Relaxed structures from a DFT study of interstitial H in amorphous In-Ga oxide (In:Ga = 3:1)

They can include metastable forms and reference structures, such as a clean host or a free molecule. Learned potentials proposed many of the starting structures, and made any amorphous part.

A periodic cell (Ga18HIn54O108, charge +1), relaxed in r2SCAN:
181
Lattice="13.2593 0 0 0 13.2593 0 0 0 13.2593" pbc="T T T"
O 1.543 7.673 0.141
In 4.713 10.36 0.116
O 9.881 12.446 0.072
O 2.05 2.305 0.309
Ga 5.362 4.55 0.334
In 4.106 1.354 0.36
In 3.435 7.017 0.541
In 8.439 10.714 0.522
O 0.179 13.22 0.54
O 0.207 4.704 0.778
O 11.44 6.854 0.846
Ga 1.927 4.037 0.923
O 7.21 4.145 0.872
O 5.362 6.296 0.856
In 11.582 11.418 0.866
H 6.191 13.106 0.867
Ga 1.487 11.894 1.059
O 10.123 4.53 1.202
O 8.707 6.777 1.202
In 6.8 7.677 1.245
O 10.222 9.778 1.181
O 3.034 13.084 1.249
O 4.811 3.063 1.394
O 11.651 2.047 1.511
O 0.132 10.583 1.483
O 5.764 0.38 1.597
O 8.592 1.135 1.782
In 6.86 2.302 2
Ga 8.411 5.057 2.072
O 4.536 10.527 2.112
In 12.038 5.198 2.319
In 10.341 8.045 2.322
O 7.749 11.273 2.407
In 12.862 0.64 2.473
O 2.576 4.588 2.555
O 3.219 7.388 2.612
In 10.139 2.501 2.824
O 11.191 12.514 2.788
Ga 2.793 0.188 3.043
O 6.212 8.457 3.018
O 1.227 12.428 2.985
In 5.804 11.843 3.104
O 8.386 3.533 3.18
O 0.244 6.439 3.237
In 8.92 12.776 3.173
Ga 2.032 6.179 3.357
In 4.036 3.312 3.527
O 2.496 1.895 3.555
O 10.73 6.364 3.604
In 4.127 8.99 3.575
In 0.152 10.429 3.597
O 11.614 3.732 3.735
O 7.685 5.936 3.735
O 11.695 9.056 3.71
O 6.043 2.424 3.898
O 4.241 12.961 4.038
O 8.844 8.323 4.209
O 2.011 9.563 4.207
O 5.083 4.935 4.333
O 9.873 1.083 4.394
O 12.635 1.106 4.478
Ga 7.013 7.635 4.477
O 7.026 12.869 4.475
In 6.978 4.149 4.859
In 12.409 7.031 4.919
In 10.168 9.76 4.933
Ga 11.318 12.959 4.863
Ga 12.577 2.912 5.047
O 4.763 10.421 5.026
O 9.611 11.761 4.982
O 2.452 6.123 5.155
In 9.334 6.195 5.239
O 12.567 11.56 5.165
O 1.078 3.291 5.309
O 5.181 7.733 5.263
Ga 4.285 6.131 5.443
In 5.869 1.127 5.569
Ga 2.304 1.962 5.631
O 4.117 2.389 5.684
In 3.469 11.936 5.697
O 2.022 0.199 5.943
O 8.807 4.114 5.955
O 13.194 8.604 6.011
Ga 1.674 9.11 5.963
In 9.503 2.065 6.182
O 12.924 5.397 6.198
In 7.816 11.974 6.229
O 7.53 6.823 6.269
O 10.821 7.007 6.432
O 11.451 2.921 6.519
O 7.731 0.811 6.747
In 1.572 4.812 6.727
O 1.93 10.881 6.734
O 11.326 0.086 6.783
O 6.415 3.232 6.824
In 5.19 9.358 6.819
O 7.234 10.037 6.798
In 0.381 12.523 6.783
O 5.088 12.807 6.794
O 3.061 8.499 7.031
O 10.329 9.84 6.963
O 4.106 5.387 7.121
O 2.378 2.903 7.539
In 4.486 3.387 7.625
In 11.444 4.997 7.564
In 11.829 8.562 7.78
In 10.897 11.672 8.036
Ga 7.125 6.958 8.069
In 7.945 3.764 8.213
O 8.779 11.935 8.217
O 9.559 2.06 8.31
O 12.931 11.274 8.31
In 11.726 1.659 8.372
In 3.473 6.934 8.445
O 5.516 7.901 8.356
In 8.581 9.759 8.449
O 0.376 0.716 8.502
O 9.581 4.978 8.498
O 1.696 5.812 8.549
O 4.423 10.563 8.512
Ga 4.704 12.417 8.535
O 0.467 8.711 8.639
In 2.154 9.994 8.668
In 8.11 0.677 8.934
O 12.271 3.6 8.964
O 6.804 5.392 9.012
O 11.716 6.708 9.079
O 8.479 7.743 9.137
In 2.186 1.613 9.239
O 3.092 12.958 9.18
O 10.639 9.822 9.42
O 4.299 2.582 9.572
O 6.035 13.242 9.584
In 0.457 7.016 9.736
O 11.259 13.091 9.732
O 7.219 2.512 9.841
O 2.958 8.464 9.981
O 7.022 9.983 10.025
O 4.13 5.838 10.107
In 9.879 6.201 10.087
In 13.236 12.271 10.157
In 4.997 9.037 10.315
O 1.593 10.83 10.506
Ga 5.561 1.663 10.64
Ga 5.891 5.789 10.582
O 1.657 2.992 10.696
In 13.007 3.938 10.796
O 8.431 13.099 10.858
In 2.886 4.551 10.986
In 6.747 11.792 11.017
O 1.289 0.273 11.23
O 0.955 5.621 11.241
O 6.25 7.475 11.153
In 10.21 12.108 11.248
In 8.007 8.546 11.344
In 3.017 12.285 11.262
In 11.242 9.255 11.353
O 4.788 10.999 11.368
O 13.059 8.229 11.483
O 4.208 0.725 11.688
O 8.735 5.354 11.715
O 9.938 7.601 11.732
In 7.754 3.511 11.839
O 5.78 4.393 11.775
O 9.226 10.258 11.757
O 12.036 11.186 11.871
O 12.562 2.257 11.953
O 11.459 5.059 11.957
In 1.841 9.186 11.956
O 9.378 2.31 12.303
O 6.53 1.794 12.367
O 3.966 8.626 12.535
Ga 0.75 1.355 12.618
In 8.311 0.631 12.943
In 13.154 6.536 12.898
Ga 10.01 6.047 13.028
O 2.496 10.986 13.024
In 11.077 3.127 13.077
O 3.255 4.904 13.076
O 6.955 12.141 13.053
O 6.94 9.27 13.205

A periodic cell (Ga18HIn54O108, charge +1), relaxed in HSE06:
181
Lattice="13.2593 0 0 0 13.2593 0 0 0 13.2593" pbc="T T T"
O 1.538 7.659 0.108
In 4.611 10.367 0.127
O 9.892 12.439 0.066
O 2.059 2.327 0.295
Ga 5.393 4.562 0.335
In 4.092 1.365 0.356
In 8.431 10.718 0.523
O 0.181 13.242 0.54
In 3.422 7.023 0.566
O 0.228 4.734 0.814
O 5.356 6.309 0.85
O 11.437 6.863 0.845
H 6.204 13.126 0.84
Ga 1.936 4.047 0.936
O 7.214 4.142 0.886
In 11.55 11.375 0.869
Ga 1.465 11.916 1.056
O 10.133 4.541 1.208
O 8.703 6.771 1.206
O 10.188 9.776 1.217
O 3.029 13.097 1.246
In 6.804 7.676 1.25
O 4.82 3.067 1.375
O 11.617 2.039 1.517
O 0.11 10.61 1.494
O 5.765 0.391 1.565
O 8.581 1.13 1.784
In 6.869 2.306 1.997
Ga 8.424 5.054 2.069
O 4.573 10.512 2.118
In 12.039 5.208 2.326
In 10.346 8.038 2.328
O 7.742 11.308 2.394
In 12.813 0.614 2.455
O 2.603 4.588 2.562
O 3.2 7.398 2.628
In 10.138 2.501 2.846
O 11.166 12.5 2.784
Ga 2.779 0.193 3.04
O 6.205 8.423 3.025
O 1.212 12.45 2.967
In 5.807 11.888 3.06
O 8.393 3.528 3.173
In 8.924 12.78 3.175
O 0.252 6.411 3.277
Ga 2.041 6.163 3.38
In 4.065 3.313 3.523
O 2.543 1.902 3.57
O 10.74 6.373 3.611
In 4.136 8.987 3.586
In 0.144 10.428 3.595
O 11.623 3.73 3.725
O 7.699 5.923 3.746
O 11.686 9.068 3.713
O 6.055 2.414 3.895
O 4.221 12.921 4.015
O 8.842 8.321 4.217
O 1.985 9.561 4.208
O 9.862 1.081 4.408
O 12.607 1.104 4.444
O 5.099 4.916 4.358
Ga 7.012 7.617 4.482
O 7.011 12.855 4.484
In 6.995 4.136 4.855
In 12.41 7.006 4.938
In 10.162 9.752 4.932
Ga 11.321 12.95 4.869
Ga 12.572 2.895 5.036
O 9.61 11.751 4.975
O 4.71 10.395 5.059
O 2.474 6.071 5.171
In 9.332 6.203 5.235
O 12.59 11.57 5.153
O 1.067 3.267 5.327
O 5.178 7.723 5.269
Ga 4.302 6.114 5.465
In 5.879 1.117 5.574
Ga 2.322 1.963 5.625
O 4.14 2.369 5.699
In 3.463 11.942 5.698
O 2.015 0.201 5.932
O 8.817 4.113 5.941
O 13.199 8.569 6.025
Ga 1.666 9.123 5.964
In 9.495 2.078 6.183
O 12.913 5.383 6.227
In 7.836 11.978 6.223
O 7.535 6.831 6.268
O 10.819 6.988 6.427
O 11.451 2.902 6.511
O 7.725 0.805 6.748
In 1.557 4.799 6.733
O 1.932 10.883 6.747
O 11.367 0.056 6.787
O 6.432 3.252 6.822
In 5.178 9.364 6.825
O 7.22 10.07 6.822
In 0.387 12.525 6.787
O 5.056 12.821 6.796
O 3.039 8.501 7.047
O 10.342 9.837 6.954
O 4.149 5.397 7.149
O 2.395 2.924 7.528
In 4.499 3.389 7.613
In 11.433 4.97 7.575
In 11.816 8.54 7.762
In 10.919 11.656 8.046
Ga 7.111 6.971 8.06
In 7.935 3.771 8.216
O 8.809 11.94 8.197
O 9.575 2.032 8.291
O 5.507 7.914 8.346
O 12.951 11.297 8.324
In 11.735 1.643 8.355
In 3.467 6.936 8.449
O 0.389 0.734 8.502
O 9.576 4.96 8.499
O 1.682 5.844 8.527
In 8.577 9.781 8.451
O 4.425 10.569 8.525
Ga 4.702 12.424 8.536
O 0.432 8.718 8.659
In 2.134 9.976 8.67
In 8.128 0.669 8.932
O 12.248 3.581 8.973
O 6.822 5.415 9.025
O 11.684 6.703 9.072
O 8.463 7.767 9.116
In 2.205 1.632 9.22
O 3.102 12.976 9.194
O 10.63 9.818 9.404
O 4.334 2.521 9.516
O 6.048 13.226 9.587
In 0.416 7.008 9.717
O 11.276 13.07 9.744
O 7.244 2.511 9.82
In 9.822 6.234 10.049
O 2.978 8.476 9.982
O 7.033 10.01 10.04
O 4.118 5.813 10.095
In 13.246 12.277 10.163
In 5.006 9.076 10.282
O 1.605 10.828 10.506
Ga 5.571 1.645 10.625
Ga 5.876 5.81 10.577
O 1.669 3.022 10.656
In 12.992 3.921 10.793
O 8.448 13.09 10.846
In 2.831 4.612 11.014
In 6.746 11.806 11.036
O 6.238 7.508 11.115
O 1.287 0.268 11.243
O 0.913 5.62 11.218
In 11.239 9.244 11.321
In 10.216 12.095 11.253
In 3.018 12.296 11.252
In 7.997 8.568 11.36
O 4.788 11.003 11.399
O 13.046 8.216 11.475
O 4.221 0.718 11.701
O 8.771 5.33 11.696
O 9.925 7.597 11.707
In 7.764 3.506 11.809
O 5.816 4.428 11.783
O 9.245 10.251 11.765
In 1.836 9.174 11.941
O 12.026 11.159 11.873
O 12.579 2.279 11.984
O 11.49 5.039 12.006
O 6.555 1.797 12.326
O 9.378 2.32 12.319
Ga 0.758 1.36 12.623
O 3.938 8.625 12.564
In 8.334 0.637 12.937
In 13.144 6.528 12.896
Ga 10.022 6.04 13.016
O 2.469 10.992 13.025
O 6.994 12.169 13.047
In 11.073 3.127 13.091
O 3.237 4.93 13.079
O 6.985 9.246 13.212

A periodic cell (Ga18HIn54O108, charge +1), relaxed in r2SCAN:
181
Lattice="13.2593 0 0 0 13.2593 0 0 0 13.2593" pbc="T T T"
O 1.684 7.737 0.043
In 4.894 10.57 0.083
O 9.756 12.439 0.134
In 4.396 1.29 0.318
O 2.074 2.292 0.333
Ga 5.419 4.518 0.375
In 8.497 10.625 0.482
O 0.238 13.208 0.53
In 3.44 6.932 0.701
O 0.263 4.764 0.785
O 11.47 6.805 0.822
In 11.611 11.451 0.843
Ga 1.952 4.007 0.938
O 7.255 4.104 0.913
O 5.394 6.246 0.933
Ga 1.566 11.893 1.035
O 10.33 9.728 1.077
O 10.148 4.474 1.202
O 8.767 6.732 1.242
O 3.167 13.075 1.185
In 6.851 7.616 1.32
O 4.805 3.087 1.42
O 6.019 0.528 1.517
O 11.732 2.078 1.538
O 0.183 10.598 1.452
O 8.693 1.164 1.855
In 6.938 2.335 2.13
Ga 8.46 5.029 2.106
O 4.633 10.613 2.086
In 12.053 5.154 2.3
In 10.403 8.032 2.285
O 7.837 11.285 2.338
In 12.937 0.644 2.474
O 2.597 4.643 2.554
O 3.191 7.423 2.696
In 5.902 12.09 2.845
O 11.263 12.505 2.758
In 10.192 2.485 2.854
O 1.324 12.452 2.943
Ga 2.875 0.249 2.956
O 6.215 8.466 3.033
In 9.011 12.761 3.146
O 0.229 6.448 3.229
O 8.452 3.552 3.26
Ga 2.007 6.184 3.414
O 2.505 1.921 3.534
In 4.046 3.344 3.518
In 4.159 9.078 3.519
O 10.742 6.358 3.586
In 0.157 10.457 3.564
O 7.662 5.944 3.738
O 11.707 9.064 3.692
O 11.624 3.752 3.769
O 6.057 2.501 3.974
O 4.307 13.018 3.987
O 8.841 8.309 4.219
O 1.996 9.592 4.195
O 9.931 1.07 4.433
O 5.048 4.97 4.375
O 7.072 12.89 4.418
O 12.67 1.114 4.478
Ga 7 7.642 4.499
In 6.953 4.214 4.932
In 12.408 7.013 4.93
In 10.169 9.753 4.91
Ga 11.354 12.976 4.891
O 4.673 10.41 5.046
O 9.643 11.759 4.968
Ga 12.586 2.913 5.065
O 12.603 11.576 5.146
O 2.405 6.156 5.207
In 9.336 6.207 5.212
O 1.086 3.317 5.296
O 5.173 7.74 5.269
In 5.842 1.093 5.519
Ga 4.243 6.165 5.475
Ga 2.294 1.97 5.604
In 3.429 11.956 5.603
O 4.104 2.387 5.689
O 2.009 0.21 5.932
Ga 1.668 9.119 5.944
O 8.806 4.143 5.987
O 13.194 8.579 6.037
In 9.459 2.095 6.172
O 12.91 5.387 6.226
In 7.821 11.977 6.182
O 7.521 6.799 6.275
O 10.81 6.997 6.432
O 11.437 2.91 6.521
O 7.698 0.813 6.731
O 1.914 10.888 6.724
O 5.051 12.799 6.732
O 11.373 0.056 6.807
In 1.554 4.808 6.772
In 5.175 9.361 6.761
O 7.235 10.036 6.756
In 0.383 12.527 6.805
O 6.399 3.292 6.863
O 10.332 9.842 6.936
O 4.048 5.401 7.149
O 3.011 8.501 7.082
O 2.343 2.907 7.544
In 4.454 3.389 7.61
In 11.408 4.98 7.57
In 11.812 8.541 7.787
Ga 7.119 6.939 8.07
In 10.893 11.654 8.063
In 7.915 3.772 8.248
O 8.773 11.93 8.203
O 9.535 2.05 8.301
O 5.495 7.891 8.295
O 12.935 11.285 8.344
In 11.701 1.664 8.364
In 8.608 9.728 8.39
O 4.417 10.579 8.441
O 0.35 0.728 8.528
O 9.556 4.964 8.53
In 3.419 6.94 8.484
Ga 4.654 12.446 8.464
O 1.661 5.803 8.615
O 0.441 8.694 8.695
In 2.084 10.006 8.656
In 8.095 0.663 8.926
O 12.246 3.596 8.982
O 6.771 5.412 9.057
O 11.682 6.679 9.082
O 3.047 12.952 9.133
O 8.454 7.726 9.154
In 2.158 1.63 9.259
O 10.666 9.743 9.373
O 4.26 2.561 9.539
O 6.004 13.236 9.511
O 11.195 13.108 9.743
O 7.193 2.499 9.84
In 0.38 6.993 9.77
O 7.06 9.966 9.94
In 5.044 9.16 10.036
O 4.084 5.846 10.136
In 9.892 6.131 10.147
O 2.986 8.546 10.076
In 13.187 12.334 10.173
O 1.533 10.868 10.492
Ga 5.512 1.633 10.574
Ga 5.847 5.817 10.613
O 1.61 3.013 10.722
In 12.931 3.913 10.847
In 6.731 11.76 10.91
O 8.315 13.133 10.911
In 2.802 4.599 11.022
O 6.11 7.562 11.142
O 1.288 0.297 11.218
In 2.998 12.279 11.221
O 0.861 5.629 11.286
In 8.006 8.508 11.303
O 4.75 10.938 11.26
In 10.139 12.246 11.327
In 11.187 9.301 11.366
O 13.02 8.271 11.535
O 4.182 0.679 11.631
O 8.658 5.343 11.746
O 9.932 7.579 11.738
O 9.227 10.289 11.669
In 7.729 3.456 11.838
O 5.796 4.43 11.81
O 11.317 4.935 11.91
In 1.76 9.253 11.891
O 11.981 11.262 11.878
O 12.523 2.201 11.976
O 6.384 1.796 12.321
O 9.212 2.141 12.417
H 5.069 8.118 12.371
Ga 0.786 1.381 12.626
O 4.345 8.556 12.889
Ga 10.011 5.987 13.032
In 13.232 6.612 12.97
O 2.576 10.938 12.998
O 6.782 11.845 12.981
In 7.96 0.507 13.149
In 10.952 2.975 13.068
O 3.23 4.932 13.088
O 7.138 9.093 13.201

A periodic cell (Ga18HIn54O108, charge +1), relaxed in HSE06:
181
Lattice="13.2593 0 0 0 13.2593 0 0 0 13.2593" pbc="T T T"
In 4.805 10.629 0.084
O 9.735 12.42 0.115
In 4.408 1.301 0.315
O 2.08 2.329 0.312
Ga 5.462 4.529 0.389
In 8.483 10.616 0.474
O 0.252 13.237 0.527
In 3.457 6.964 0.692
O 0.28 4.81 0.804
O 11.483 6.813 0.813
In 11.576 11.41 0.84
Ga 1.959 4.032 0.941
O 7.266 4.096 0.94
O 5.4 6.254 0.936
Ga 1.551 11.921 1.033
O 10.3 9.725 1.113
O 10.168 4.484 1.201
O 3.182 13.089 1.183
O 8.777 6.718 1.265
In 6.866 7.61 1.329
O 4.809 3.1 1.404
O 6.018 0.547 1.516
O 11.697 2.054 1.531
O 0.163 10.632 1.462
O 8.689 1.148 1.86
In 6.958 2.331 2.138
Ga 8.485 5.019 2.115
O 4.656 10.608 2.091
In 12.059 5.165 2.302
In 10.421 8.022 2.286
O 7.834 11.305 2.318
In 12.895 0.614 2.454
O 2.609 4.639 2.563
O 3.181 7.434 2.685
O 11.24 12.49 2.735
In 5.911 12.103 2.818
In 10.202 2.47 2.871
O 1.325 12.479 2.924
Ga 2.882 0.252 2.955
O 6.208 8.429 3.043
In 9.018 12.75 3.141
O 8.474 3.539 3.256
O 0.237 6.433 3.26
Ga 2.019 6.179 3.419
In 4.076 3.355 3.502
In 4.166 9.07 3.515
O 2.57 1.927 3.557
O 10.755 6.366 3.593
In 0.145 10.453 3.56
O 11.649 3.741 3.744
O 11.692 9.079 3.692
O 7.673 5.924 3.762
O 6.073 2.494 3.976
O 4.305 12.985 3.981
O 8.832 8.3 4.245
O 1.959 9.577 4.191
O 9.918 1.061 4.446
O 12.64 1.111 4.442
O 5.061 4.949 4.402
O 7.065 12.861 4.417
Ga 6.996 7.62 4.513
In 6.967 4.198 4.944
In 10.159 9.742 4.909
Ga 11.351 12.974 4.899
In 12.415 6.979 4.95
O 9.643 11.746 4.958
Ga 12.588 2.899 5.055
O 4.608 10.373 5.068
O 12.619 11.591 5.128
O 2.425 6.121 5.207
In 9.332 6.216 5.215
O 1.083 3.287 5.316
O 5.176 7.728 5.285
In 5.829 1.047 5.489
Ga 4.256 6.15 5.494
Ga 2.323 1.968 5.601
In 3.418 11.953 5.607
O 4.14 2.354 5.721
O 2.003 0.208 5.922
Ga 1.653 9.123 5.944
O 8.825 4.143 5.973
O 13.19 8.543 6.052
In 9.443 2.105 6.17
O 12.908 5.362 6.248
In 7.839 11.983 6.179
O 7.528 6.807 6.292
O 10.815 6.965 6.433
O 11.432 2.892 6.509
O 7.675 0.811 6.723
O 1.905 10.884 6.73
O 5.027 12.787 6.728
O 11.397 0.032 6.809
In 1.554 4.8 6.773
In 5.164 9.363 6.77
O 7.216 10.068 6.776
In 0.385 12.529 6.801
O 6.42 3.353 6.882
O 10.332 9.833 6.928
O 2.985 8.499 7.097
O 4.06 5.402 7.168
O 2.363 2.928 7.534
In 4.473 3.387 7.604
In 11.401 4.956 7.575
In 11.791 8.518 7.775
Ga 7.111 6.951 8.08
In 10.907 11.639 8.066
O 8.796 11.934 8.184
In 11.699 1.652 8.343
O 9.535 2.021 8.281
In 7.91 3.784 8.269
O 5.484 7.902 8.3
O 12.943 11.313 8.346
In 8.595 9.746 8.39
O 4.407 10.581 8.445
O 0.353 0.748 8.523
O 9.559 4.945 8.545
In 3.418 6.94 8.488
Ga 4.65 12.446 8.462
O 1.65 5.837 8.596
O 0.4 8.711 8.714
In 2.065 9.989 8.652
In 8.095 0.654 8.92
O 12.217 3.576 8.987
O 6.786 5.436 9.086
O 11.668 6.669 9.077
O 8.445 7.75 9.148
O 3.056 12.983 9.135
In 2.166 1.658 9.238
O 10.66 9.744 9.354
O 4.288 2.517 9.497
O 6.01 13.221 9.509
O 7.213 2.494 9.837
In 0.356 6.997 9.753
O 11.2 13.088 9.753
In 5.037 9.177 10.035
O 7.054 9.98 9.953
O 4.072 5.835 10.137
O 2.982 8.561 10.081
In 9.888 6.115 10.153
In 13.191 12.361 10.161
O 1.533 10.888 10.475
Ga 5.516 1.616 10.564
Ga 5.832 5.833 10.624
O 1.615 3.058 10.674
In 12.916 3.907 10.838
In 6.714 11.763 10.923
O 8.315 13.112 10.899
In 2.751 4.66 11.048
O 6.097 7.584 11.133
O 1.28 0.311 11.216
In 2.988 12.306 11.196
O 0.814 5.642 11.273
In 8.011 8.505 11.29
In 11.183 9.294 11.332
O 4.728 10.953 11.261
In 10.132 12.219 11.319
O 13.014 8.28 11.533
O 4.195 0.673 11.643
O 9.939 7.566 11.716
O 9.24 10.273 11.663
In 7.732 3.448 11.825
O 5.821 4.452 11.827
O 8.671 5.325 11.751
O 11.305 4.907 11.908
In 1.729 9.28 11.864
O 11.963 11.243 11.888
O 12.539 2.233 12.001
O 6.397 1.788 12.305
O 9.202 2.146 12.434
H 5.116 8.165 12.399
Ga 0.794 1.396 12.63
O 4.403 8.586 12.937
Ga 10.022 5.976 13.031
In 13.252 6.637 12.976
O 2.55 10.96 12.99
O 6.76 11.83 12.983
In 7.969 0.503 13.144
In 10.943 2.971 13.071
O 3.199 4.983 13.087
O 7.228 9.032 13.201
O 1.711 7.758 13.256

A periodic cell (Ga18HIn54O108, charge -1), relaxed in r2SCAN:
181
Lattice="13.2593 0 0 0 13.2593 0 0 0 13.2593" pbc="T T T"
In 5.042 10.434 0.045
O 1.654 7.74 0.132
O 9.808 12.474 0.113
In 4.428 1.339 0.314
O 2.084 2.373 0.314
Ga 5.442 4.584 0.403
O 0.256 0.001 0.541
In 3.572 7.108 0.548
O 10.676 9.746 0.523
In 8.611 10.609 0.462
In 11.744 11.601 0.747
O 0.269 4.802 0.811
O 11.447 6.805 0.771
O 7.26 4.063 0.895
O 5.481 6.342 0.896
Ga 1.974 4.084 0.951
O 8.73 6.568 1.049
Ga 1.618 11.967 1.062
O 3.184 13.178 1.225
O 10.186 4.413 1.264
O 4.807 3.135 1.435
In 6.999 7.671 1.406
O 6.039 0.557 1.521
O 0.244 10.666 1.459
O 11.764 2.083 1.565
O 8.717 1.187 1.865
O 4.687 10.615 2.05
Ga 8.463 5.01 2.075
In 10.489 8.184 2.066
In 6.953 2.347 2.163
H 8.828 8.89 2.224
In 12.023 5.229 2.297
O 7.913 11.326 2.286
In 12.981 0.69 2.515
O 2.585 4.664 2.591
O 3.248 7.471 2.608
O 11.312 12.524 2.747
In 5.937 12.103 2.802
In 10.213 2.543 2.856
Ga 2.914 0.296 2.998
O 1.354 12.514 2.971
O 6.205 8.47 3.083
In 9.061 12.787 3.144
O 0.229 6.522 3.199
O 8.447 3.568 3.273
Ga 2.026 6.276 3.332
In 4.053 3.381 3.529
In 4.158 9.11 3.52
O 2.524 1.957 3.57
O 10.722 6.522 3.566
O 11.608 9.242 3.572
In 0.14 10.506 3.556
O 7.678 5.99 3.676
O 11.634 3.826 3.79
O 6.062 2.538 3.999
O 4.345 13.017 4.001
O 1.976 9.608 4.18
O 9.964 1.086 4.421
O 5.047 5.008 4.382
O 7.084 12.883 4.399
O 12.684 1.172 4.507
Ga 6.914 7.608 4.572
O 8.637 8.295 4.831
In 12.4 6.98 4.929
In 10.102 9.725 4.903
Ga 11.379 13.006 4.905
In 6.956 4.286 4.979
O 9.64 11.756 4.966
Ga 12.608 2.985 5.083
O 2.381 6.232 5.146
O 4.657 10.401 5.084
In 9.305 6.254 5.23
O 12.641 11.63 5.153
O 1.121 3.342 5.304
O 5.135 7.762 5.322
In 5.852 1.094 5.519
Ga 4.202 6.191 5.466
Ga 2.308 1.99 5.648
In 3.442 11.965 5.621
O 4.121 2.386 5.711
O 2.027 0.222 5.936
Ga 1.632 9.127 5.932
O 8.838 4.116 5.965
O 13.134 8.617 5.955
In 9.479 2.091 6.165
O 12.922 5.346 6.189
In 7.81 11.963 6.18
O 7.309 6.443 6.28
O 11.455 2.912 6.534
O 10.829 6.943 6.465
O 7.711 0.797 6.713
O 1.905 10.893 6.721
O 11.356 0.059 6.813
In 1.589 4.84 6.762
In 5.121 9.375 6.848
O 7.163 10.083 6.841
In 0.403 12.541 6.824
O 5.061 12.794 6.761
O 6.407 3.266 6.865
O 10.336 9.855 6.944
O 3.945 5.37 7.111
O 2.976 8.493 7.054
O 2.346 2.905 7.555
In 4.468 3.386 7.622
In 11.438 4.977 7.578
In 11.781 8.538 7.799
Ga 7.017 6.871 8.054
In 10.896 11.644 8.08
In 7.934 3.756 8.233
O 8.774 11.922 8.216
O 9.529 2.048 8.29
O 5.436 7.859 8.342
In 11.706 1.658 8.371
In 8.586 9.721 8.409
O 12.94 11.299 8.356
O 0.372 0.74 8.518
O 9.577 4.937 8.504
In 3.396 6.936 8.48
O 4.357 10.549 8.509
Ga 4.657 12.401 8.495
O 1.611 5.839 8.6
O 0.435 8.7 8.6
In 2.095 10.005 8.664
In 8.084 0.658 8.907
O 12.255 3.587 8.989
O 8.423 7.686 9.026
O 6.745 5.336 9.053
O 11.696 6.673 9.095
O 3.058 12.958 9.147
In 2.18 1.633 9.282
O 10.654 9.718 9.43
O 4.279 2.542 9.527
O 6.014 13.21 9.521
O 11.206 13.15 9.705
O 7.192 2.483 9.83
In 0.397 7.081 9.801
O 6.99 9.891 9.94
In 9.813 6.231 10.031
O 2.904 8.463 10.015
O 4.096 5.799 10.109
In 13.22 12.333 10.18
In 4.953 9.023 10.307
O 1.579 10.849 10.514
Ga 5.521 1.606 10.569
Ga 5.856 5.751 10.621
O 1.618 3.04 10.723
In 12.934 3.944 10.845
In 6.807 11.711 10.9
O 8.325 13.163 10.889
In 2.805 4.62 11.072
O 6.214 7.457 11.107
O 1.309 0.324 11.212
In 3.029 12.291 11.249
O 0.874 5.653 11.28
In 7.972 8.52 11.317
O 4.8 11.006 11.258
In 10.147 12.297 11.29
O 13.027 8.302 11.545
In 11.166 9.35 11.538
O 4.143 0.753 11.63
O 8.712 5.26 11.626
O 9.127 10.363 11.599
O 9.878 7.581 11.699
In 7.734 3.418 11.827
O 5.787 4.387 11.836
O 12.017 11.379 11.787
O 12.539 2.21 11.963
O 11.371 4.908 11.997
In 1.909 9.271 11.994
O 6.403 1.761 12.313
O 9.238 2.13 12.431
O 4.07 8.729 12.549
Ga 0.821 1.428 12.611
Ga 9.99 5.948 12.947
In 13.241 6.628 12.962
O 2.573 11.066 13.012
O 6.863 11.859 12.978
In 10.983 2.968 13.087
O 3.265 5.015 13.111
In 7.979 0.499 13.166
O 7.074 9.159 13.221
